Relaxed surfaces of Al4C3 (R-3m)

Miller indices refer to the conventional cell with roughly a = 3.3 Å, c = 25.0 Å. A slab's termination, or an adsorbate's site, needn't be the most stable one. Unless it was free, the lattice is the bulk crystal's, which may come from another functional.

A (0001) slab (Al4C3), relaxed in RPBE:
7
Lattice="3.3746 0 0 -1.6873 2.9225 0 0 0 20.4841" pbc="T T F"
Al 0 0 7.06
C 1.687 0.974 7.264
Al 1.687 0.974 9.23
C 0 0 10.242
Al 0 1.948 11.254
C 0 1.948 13.221
Al 0 0 13.425

A (0001) slab with H added as an adsorbate (Al12C9H, net moment 0.3 μB), relaxed in RPBE with the first 12 atoms held:
22
Lattice="0 5.845 0 -5.0619 2.9225 0 0 0 20.4841" pbc="T T F"
Al 0 0 5.81
Al -1.687 2.922 5.81
Al -3.375 5.845 5.81
C -1.687 0.974 6.014
C -3.375 3.897 6.014
C 0 3.897 6.014
Al -1.687 0.974 7.98
Al -3.375 3.897 7.98
Al 0 3.897 7.98
C 0 0 8.992
C -1.687 2.922 8.992
C -3.375 5.845 8.992
Al -0.004 1.962 9.964
Al -1.671 4.858 9.952
Al -3.399 7.782 9.952
C -0.019 1.887 12.029
C -1.687 4.807 11.95
Al -3.303 5.82 12.037
C -3.407 7.732 11.95
Al -1.788 2.894 12.05
Al -0.017 5.734 12.15
H -5.044 5.208 13.079

A (0001) slab with H added as an adsorbate (Al12C9H, net moment 0.5 μB), relaxed in RPBE with the first 12 atoms held:
22
Lattice="0 5.845 0 -5.0619 2.9225 0 0 0 20.4841" pbc="T T F"
Al 0 0 5.81
Al -1.687 2.922 5.81
Al -3.375 5.845 5.81
C -1.687 0.974 6.014
C -3.375 3.897 6.014
C 0 3.897 6.014
Al -1.687 0.974 7.98
Al -3.375 3.897 7.98
Al 0 3.897 7.98
C 0 0 8.992
C -1.687 2.922 8.992
C -3.375 5.845 8.992
Al -0.001 1.915 10.015
Al -1.658 4.888 10.016
Al -3.404 7.809 10.015
C 0 1.93 11.975
C -3.391 1.958 11.976
C -1.67 4.881 11.978
Al -1.689 2.922 12.238
Al -3.376 5.844 12.238
Al -0.001 0 12.724
H -5.057 2.926 14.338
